Relaxed structures: LiNb3O8

In LiNb3O8, every Li atom was replaced by Na, Cu or Ag. Each began in the structure of LiNb3O8, and the atoms and the lattice relaxed within its symmetry.

LiNb3O8 (C2/c), relaxed in HSE06:
{"group": "C2/c", "cell": {"a": 9.459, "b": 11.598, "c": 5.014, "beta": 91.16}, "sites": [["Li", "4e", 0, 0.1578, 0.75], ["Nb", "4e", 0, 0.3369, 0.25], ["Nb", "8f", 0.2382, 0.0904, 0.2479], ["O", "8f", 0.1159, 0.1964, 0.1049], ["O", "8f", 0.1178, 0.3217, 0.5739], ["O", "8f", 0.1309, 0.4348, 0.0797], ["O", "8f", 0.1487, 0.0483, 0.5615]]}

LiNb3O8 (C2/c), relaxed in PBEsol:
{"group": "C2/c", "cell": {"a": 9.447, "b": 11.564, "c": 5.012, "beta": 90.91}, "sites": [["Li", "4e", 0, 0.1618, 0.75], ["Nb", "4e", 0, 0.3369, 0.25], ["Nb", "8f", 0.2376, 0.0898, 0.2488], ["O", "8f", 0.1154, 0.1972, 0.103], ["O", "8f", 0.1175, 0.321, 0.5748], ["O", "8f", 0.1319, 0.4366, 0.0786], ["O", "8f", 0.1468, 0.0496, 0.5668]]}

LiNb3O8 (C2/c), relaxed in r2SCAN+D3(BJ):
{"group": "C2/c", "cell": {"a": 9.432, "b": 11.534, "c": 5.001, "beta": 90.83}, "sites": [["Li", "4e", 0, 0.1627, 0.75], ["Nb", "4e", 0, 0.3382, 0.25], ["Nb", "8f", 0.2362, 0.0909, 0.2509], ["O", "8f", 0.1151, 0.1975, 0.0992], ["O", "8f", 0.1184, 0.3192, 0.574], ["O", "8f", 0.1316, 0.4374, 0.0767], ["O", "8f", 0.1454, 0.05, 0.5685]]}

LiNb3O8 (C2/c), relaxed in HISS:
{"group": "C2/c", "cell": {"a": 9.413, "b": 11.514, "c": 5.001, "beta": 91.1}, "sites": [["Li", "4e", 0, 0.1576, 0.75], ["Nb", "4e", 0, 0.336, 0.25], ["Nb", "8f", 0.2386, 0.0899, 0.2483], ["O", "8f", 0.1163, 0.1967, 0.1054], ["O", "8f", 0.1173, 0.3215, 0.5739], ["O", "8f", 0.1316, 0.4354, 0.0805], ["O", "8f", 0.1483, 0.0484, 0.5616]]}

NaNb3O8 (C2/c), relaxed in PBEsol:
{"group": "C2/c", "cell": {"a": 9.651, "b": 11.772, "c": 5.144, "beta": 91.57}, "sites": [["Na", "4e", 0, 0.151, 0.75], ["Nb", "4e", 0, 0.3355, 0.25], ["Nb", "8f", 0.2472, 0.0894, 0.2416], ["O", "8f", 0.1124, 0.3256, 0.5757], ["O", "8f", 0.1237, 0.1993, 0.1314], ["O", "8f", 0.1278, 0.433, 0.0837], ["O", "8f", 0.1575, 0.0404, 0.5412]]}

NaNb3O8 (C2/c), relaxed in r2SCAN+D3(BJ):
{"group": "C2/c", "cell": {"a": 9.638, "b": 11.731, "c": 5.131, "beta": 91.64}, "sites": [["Na", "4e", 0, 0.1509, 0.75], ["Nb", "4e", 0, 0.3363, 0.25], ["Nb", "8f", 0.2462, 0.0905, 0.2418], ["O", "8f", 0.1135, 0.3233, 0.5757], ["O", "8f", 0.1231, 0.1997, 0.1255], ["O", "8f", 0.1273, 0.434, 0.083], ["O", "8f", 0.1561, 0.0409, 0.5402]]}

NaNb3O8 (C2/c), relaxed in HISS:
{"group": "C2/c", "cell": {"a": 9.615, "b": 11.699, "c": 5.128, "beta": 91.83}, "sites": [["Na", "4e", 0, 0.1478, 0.75], ["Nb", "4e", 0, 0.3347, 0.25], ["Nb", "8f", 0.2479, 0.0898, 0.2413], ["O", "8f", 0.1126, 0.3252, 0.575], ["O", "8f", 0.1242, 0.1986, 0.1314], ["O", "8f", 0.1271, 0.432, 0.0852], ["O", "8f", 0.1588, 0.0393, 0.5361]]}

CuNb3O8 (C2/c), relaxed in PBEsol:
{"group": "C2/c", "cell": {"a": 9.428, "b": 11.565, "c": 5.024, "beta": 90.43}, "sites": [["Cu", "4e", 0, 0.164, 0.75], ["Nb", "4e", 0, 0.3371, 0.25], ["Nb", "8f", 0.237, 0.0874, 0.2529], ["O", "8f", 0.1156, 0.1959, 0.1032], ["O", "8f", 0.1178, 0.3217, 0.573], ["O", "8f", 0.1326, 0.4368, 0.0766], ["O", "8f", 0.1431, 0.0518, 0.5773]]}

CuNb3O8 (C2/c), relaxed in r2SCAN:
{"group": "C2/c", "cell": {"a": 9.476, "b": 11.641, "c": 5.04, "beta": 90.63}, "sites": [["Cu", "4e", 0, 0.1597, 0.75], ["Nb", "4e", 0, 0.3378, 0.25], ["Nb", "8f", 0.2376, 0.0891, 0.2514], ["O", "8f", 0.1159, 0.1962, 0.1034], ["O", "8f", 0.1182, 0.3215, 0.5725], ["O", "8f", 0.1315, 0.4361, 0.0772], ["O", "8f", 0.145, 0.0501, 0.5715]]}

CuNb3O8 (C2/c), relaxed in r2SCAN+D3(BJ):
{"group": "C2/c", "cell": {"a": 9.442, "b": 11.578, "c": 5.028, "beta": 90.52}, "sites": [["Cu", "4e", 0, 0.1616, 0.75], ["Nb", "4e", 0, 0.3382, 0.25], ["Nb", "8f", 0.2372, 0.089, 0.2529], ["O", "8f", 0.1161, 0.1968, 0.1028], ["O", "8f", 0.118, 0.3206, 0.5725], ["O", "8f", 0.1317, 0.4372, 0.076], ["O", "8f", 0.1438, 0.0506, 0.5738]]}

CuNb3O8 (C2/c), relaxed in HISS:
{"group": "C2/c", "cell": {"a": 9.496, "b": 11.681, "c": 5.04, "beta": 90.84}, "sites": [["Cu", "4e", 0, 0.1419, 0.75], ["Nb", "4e", 0, 0.3348, 0.25], ["Nb", "8f", 0.2428, 0.0901, 0.2461], ["O", "8f", 0.1161, 0.3256, 0.5724], ["O", "8f", 0.1201, 0.1976, 0.1177], ["O", "8f", 0.13, 0.4336, 0.0808], ["O", "8f", 0.1525, 0.0455, 0.558]]}

AgNb3O8 (C2/c), relaxed in PBEsol:
{"group": "C2/c", "cell": {"a": 9.65, "b": 11.895, "c": 5.166, "beta": 90.26}, "sites": [["Ag", "4e", 0, 0.1585, 0.75], ["Nb", "4e", 0, 0.3349, 0.25], ["Nb", "8f", 0.247, 0.0876, 0.2484], ["O", "8f", 0.1116, 0.3311, 0.572], ["O", "8f", 0.127, 0.1994, 0.145], ["O", "8f", 0.1288, 0.4315, 0.0804], ["O", "8f", 0.1573, 0.0415, 0.5563]]}

AgNb3O8 (C2/c), relaxed in r2SCAN+D3(BJ):
{"group": "C2/c", "cell": {"a": 9.685, "b": 11.909, "c": 5.165, "beta": 90.94}, "sites": [["Ag", "4e", 0, 0.1508, 0.75], ["Nb", "4e", 0, 0.3358, 0.25], ["Nb", "8f", 0.2479, 0.0898, 0.2434], ["O", "8f", 0.1122, 0.3289, 0.5738], ["O", "8f", 0.1269, 0.2006, 0.1404], ["O", "8f", 0.127, 0.432, 0.0823], ["O", "8f", 0.1586, 0.0392, 0.5434]]}

AgNb3O8 (C2/c), relaxed in HISS:
{"group": "C2/c", "cell": {"a": 9.698, "b": 11.884, "c": 5.161, "beta": 91.1}, "sites": [["Ag", "4e", 0, 0.1458, 0.75], ["Nb", "4e", 0, 0.3341, 0.25], ["Nb", "8f", 0.2497, 0.41, 0.7569], ["O", "8f", 0.1113, 0.3301, 0.5729], ["O", "8f", 0.1257, 0.4292, 0.0829], ["O", "8f", 0.1282, 0.1993, 0.1472], ["O", "8f", 0.1638, 0.0375, 0.5393]]}
